Relaxed surfaces of Sn6TiO8 (F-43m)

Miller indices refer to the conventional cell with roughly a = 10.6 Å. A slab's termination, or an adsorbate's site, needn't be the most stable one. Unless it was free, the lattice is the bulk crystal's, which may come from another functional.

A (110) slab (24 O, 18 Sn and 3 Ti atoms), relaxed in r2SCAN+rVV10 with the first 19 atoms held:
45
Lattice="7.4735 0 0 0 10.5691 0 0 0 25.6996" pbc="T T F"
Sn 1.763 0 10.876
Sn 5.71 0 10.876
Sn 1.974 5.285 11.087
Sn 5.5 5.285 11.087
O 3.737 4.2 11.317
O 0 1.587 11.358
Ti 0 2.642 12.85
Sn 3.737 2.791 12.85
O 1.492 3.697 12.85
O 5.982 3.697 12.85
O 2.203 6.369 12.85
O 5.27 6.369 12.85
Sn 3.737 7.778 12.85
O 0 1.587 14.342
O 3.737 4.2 14.383
Sn 1.974 5.285 14.613
Sn 5.5 5.285 14.613
Sn 1.763 0 14.823
Sn 5.71 0 14.823
Sn 1.88 10.379 7.469
Sn 5.594 10.379 7.469
O 0 9.514 7.593
O 3.737 7.022 7.751
O 1.489 1.103 9.079
O 5.985 1.103 9.079
Ti 3.737 7.896 9.142
Sn 0 8.065 9.139
O 2.21 9.069 9.141
O 5.263 9.069 9.141
Sn 0 2.531 9.313
O 3.737 6.814 10.681
O 0 9.48 10.687
O 3.737 6.814 15.019
O 0 9.48 15.012
Sn 0 2.531 16.387
O 1.489 1.103 16.621
O 5.985 1.103 16.621
Ti 3.737 7.896 16.557
Sn 0 8.065 16.561
O 2.21 9.069 16.559
O 5.263 9.069 16.559
O 3.737 7.022 17.949
O 0 9.514 18.106
Sn 1.88 10.379 18.23
Sn 5.594 10.379 18.23

A (551) slab (56 O, 42 Sn and 7 Ti atoms), relaxed in r2SCAN+rVV10 with the first 45 atoms held:
105
Lattice="7.4735 0 0 3.7367 26.6856 0 0 0 27.3203" pbc="T T F"
Sn 3.737 8.224 11.706
Sn 5.71 21.729 11.79
Sn 9.237 21.729 11.79
O 2.203 6.829 11.904
O 5.27 6.829 11.904
O 3.737 15.362 12.246
O 7.473 20.688 12.169
O 1.492 4.184 12.278
O 5.982 4.184 12.278
Sn 5.5 16.468 12.321
Sn 9.447 16.468 12.321
Ti 7.473 3.139 12.426
Sn 3.737 3.287 12.405
O 7.473 12.769 12.571
O 3.737 18.107 12.576
Sn 7.473 24.445 13.186
Sn 1.763 11.265 13.27
Sn 5.71 11.265 13.27
O 5.94 23.05 13.384
O 9.007 23.05 13.384
O 7.473 10.223 13.649
O 3.737 4.897 13.726
Sn 1.974 6.003 13.801
Sn 5.5 6.003 13.801
O 5.229 20.405 13.758
O 9.718 20.405 13.758
Ti 3.737 19.36 13.906
Sn 7.473 19.508 13.885
O 7.473 2.304 14.05
O 3.737 7.642 14.056
Sn 1.763 0.8 14.75
Sn 5.71 0.8 14.75
Sn 7.473 13.98 14.666
O 5.94 12.585 14.864
O 9.007 12.585 14.864
O 3.737 26.444 15.129
O 2.245 9.94 15.238
O 5.229 9.94 15.238
O 7.473 21.118 15.206
Sn 5.71 22.223 15.281
Sn 9.237 22.223 15.281
Ti 3.737 8.895 15.386
Sn 7.473 9.043 15.365
O 3.737 18.525 15.53
O 7.473 23.862 15.536
Sn 5.608 26.196 7.412
Sn 9.339 26.196 7.412
O 3.737 25.348 7.651
O 7.473 22.855 8.228
O 1.489 1.003 8.849
O 5.984 1.003 8.849
Sn 7.473 2.435 8.899
Sn 5.615 15.841 8.958
Sn 9.332 15.841 8.958
O 3.737 14.995 9.181
O 5.953 25.134 9.248
O 8.994 25.134 9.248
Ti 7.473 23.954 9.448
Sn 3.737 24.098 9.383
O 7.473 12.581 9.628
O 5.228 17.341 10.382
O 9.719 17.341 10.382
Sn 3.737 18.76 10.442
Sn 1.848 5.402 10.459
Sn 5.626 5.402 10.459
O 3.737 4.561 10.68
O 3.737 25.748 10.715
Sn 1.809 0.083 10.752
Sn 5.664 0.083 10.752
O 5.945 14.78 10.78
O 9.002 14.78 10.78
Ti 7.473 13.609 10.921
Sn 3.737 13.755 10.91
O 7.473 1.995 11.019
O 7.473 23.21 11.151
Sn 7.473 3.574 15.953
O 1.498 2.191 16.334
O 5.975 2.191 16.334
Sn 5.539 16.837 16.352
Sn 9.408 16.837 16.352
O 7.473 10.608 16.686
Sn 1.78 11.68 16.746
Sn 5.693 11.68 16.746
O 3.737 15.862 16.678
O 5.948 26.32 16.664
O 8.999 26.32 16.664
O 3.737 8.021 16.803
O 7.473 13.395 16.886
Ti 7.473 25.159 16.873
Sn 3.737 25.293 16.885
Sn 3.737 19.631 17.414
O 5.225 18.276 17.892
O 9.722 18.276 17.892
Sn 1.886 1.171 18.141
Sn 5.587 1.171 18.141
O 7.473 0.305 18.151
O 5.953 15.719 18.263
O 8.994 15.719 18.263
Ti 7.473 14.518 18.359
Sn 3.737 14.679 18.441
O 7.473 24.57 18.407
O 3.737 16.388 19.723
Sn 5.607 17.271 19.705
Sn 9.34 17.271 19.705
O 7.473 13.729 19.798

A (331) slab (40 O, 30 Sn and 5 Ti atoms), relaxed in r2SCAN+rVV10 with the first 32 atoms held:
75
Lattice="7.4735 0 0 3.7367 16.288 0 0 0 28.4151" pbc="T T F"
O 1.492 4.456 11.855
O 5.982 4.456 11.855
Ti 7.473 3.429 12.097
Sn 3.737 3.574 12.063
Sn 5.71 11.597 12.199
Sn 9.237 11.597 12.199
O 7.473 10.595 12.672
O 3.737 5.297 13.232
Sn 1.974 6.405 13.207
Sn 5.5 6.405 13.207
O 3.737 8.061 13.312
Sn 7.473 14.429 13.343
O 5.94 13.057 13.667
O 9.007 13.057 13.667
O 7.473 2.745 13.791
O 5.229 10.457 14.28
O 9.718 10.457 14.28
Ti 3.737 9.43 14.522
Sn 7.473 9.575 14.487
Sn 1.763 1.31 14.624
Sn 5.71 1.31 14.624
O 7.473 0.308 15.097
Sn 5.71 12.406 15.631
Sn 9.237 12.406 15.631
O 7.473 11.298 15.657
O 7.473 14.062 15.736
Sn 7.473 4.141 15.768
O 1.533 2.77 16.091
O 5.94 2.77 16.091
O 3.737 8.745 16.216
O 2.245 0.169 16.704
O 5.229 0.169 16.704
Sn 5.61 15.626 7.47
Sn 9.337 15.626 7.47
O 3.737 14.809 7.803
O 7.473 12.497 8.451
Sn 7.473 2.406 8.614
O 1.493 0.983 8.719
O 5.981 0.983 8.719
O 5.951 14.776 9.416
O 8.996 14.776 9.416
Ti 7.473 13.615 9.661
Sn 3.737 13.792 9.673
Sn 1.859 5.482 9.916
Sn 5.614 5.482 9.916
O 3.737 4.658 10.209
Sn 1.809 0.307 10.735
Sn 5.664 0.307 10.735
O 7.473 2.184 10.758
O 3.737 15.566 10.805
Sn 3.737 8.537 11.135
O 2.25 7.053 11.184
O 5.223 7.053 11.184
O 7.473 12.904 11.379
Sn 3.737 15.559 16.937
Ti 7.473 15.376 17.078
Sn 1.945 7.178 17.212
Sn 5.529 7.178 17.212
O 3.737 6.225 17.626
O 7.473 3.882 17.944
Sn 1.802 2.012 18.04
Sn 5.672 2.012 18.04
Sn 3.737 10.085 17.981
O 7.473 0.998 18.077
O 2.249 8.757 18.582
O 5.224 8.757 18.582
O 7.473 14.738 18.602
O 1.524 6.254 19.217
O 5.949 6.254 19.217
Ti 7.473 5.06 19.371
Sn 3.737 5.24 19.51
Sn 1.865 7.954 20.492
Sn 5.608 7.954 20.492
O 3.737 7.074 20.597
O 7.473 4.303 20.825

A (111) slab (32 O, 24 Sn and 4 Ti atoms), relaxed in r2SCAN+rVV10 with the first 24 atoms held:
60
Lattice="7.4735 0 0 0 12.9444 0 0 0 26.9041" pbc="T T F"
Sn 3.737 0.122 11.539
Sn 1.974 3.175 11.539
Sn 5.5 3.175 11.539
Sn 0 6.594 11.539
Sn 1.763 9.648 11.539
Sn 5.71 9.648 11.539
Ti 0 0 11.625
Ti 3.737 6.472 11.625
O 3.737 2.157 11.977
O 0 8.63 11.977
O 0 0 13.452
O 3.737 6.472 13.452
Sn 0 2.036 14.762
Sn 1.974 5.454 14.762
Sn 5.5 5.454 14.762
Sn 3.737 8.508 14.762
Sn 1.763 11.927 14.762
Sn 5.71 11.927 14.762
O 1.533 0.885 15.576
O 5.94 0.885 15.576
O 3.737 4.702 15.576
O 2.203 7.357 15.576
O 5.27 7.357 15.576
O 0 11.174 15.576
O 0 8.614 7.512
Sn 1.648 7.668 8.49
Sn 5.825 7.668 8.49
Sn 0 10.501 8.461
Sn 1.868 1.074 8.79
Sn 5.606 1.074 8.79
Sn 3.737 4.337 8.794
O 3.737 0.427 9.429
O 2.229 3.021 9.446
O 5.244 3.021 9.446
O 0 6.809 9.499
O 1.556 9.53 9.487
O 5.918 9.53 9.487
O 1.494 0.857 10.926
O 5.979 0.857 10.926
O 3.737 4.721 10.937
O 2.249 7.344 11.135
O 5.225 7.344 11.135
O 0 11.262 11.113
O 0 2.678 17.029
O 3.737 8.994 17.107
O 2.199 11.709 17.062
O 5.274 11.709 17.062
O 1.47 5.124 17.159
O 6.003 5.124 17.159
Sn 1.842 0.867 17.641
Sn 5.631 0.867 17.641
Sn 3.737 4.441 17.64
Sn 2.038 7.621 17.646
Sn 5.436 7.621 17.646
Sn 0 10.919 17.646
Ti 0 4.287 17.677
Ti 3.737 10.81 17.736
O 0 0.024 18.081
O 3.737 6.464 18.06
O 3.737 10.871 19.376
